Relaxed crystal structures

Mg2HfS4 (Cmmm), no spin, relaxed in r2SCAN:
{"group": "Cmmm", "cell": {"a": 7.389, "b": 10.516, "c": 3.663}, "sites": [["Hf", "2a", 0, 0, 0], ["Mg", "4f", 0.25, 0.25, 0.5], ["S", "4i", 0, 0.2425, 0], ["S", "4h", 0.2396, 0, 0.5]]}

Ag2MgSnS4 (I-42m), no spin, relaxed in r2SCAN:
{"group": "I-42m", "cell": {"a": 5.657, "c": 11.953}, "sites": [["Mg", "2a", 0, 0, 0], ["Ag", "4d", 0, 0.5, 0.25], ["Sn", "2b", 0, 0, 0.5], ["S", "8i", 0.2461, 0.2461, 0.3823]]}
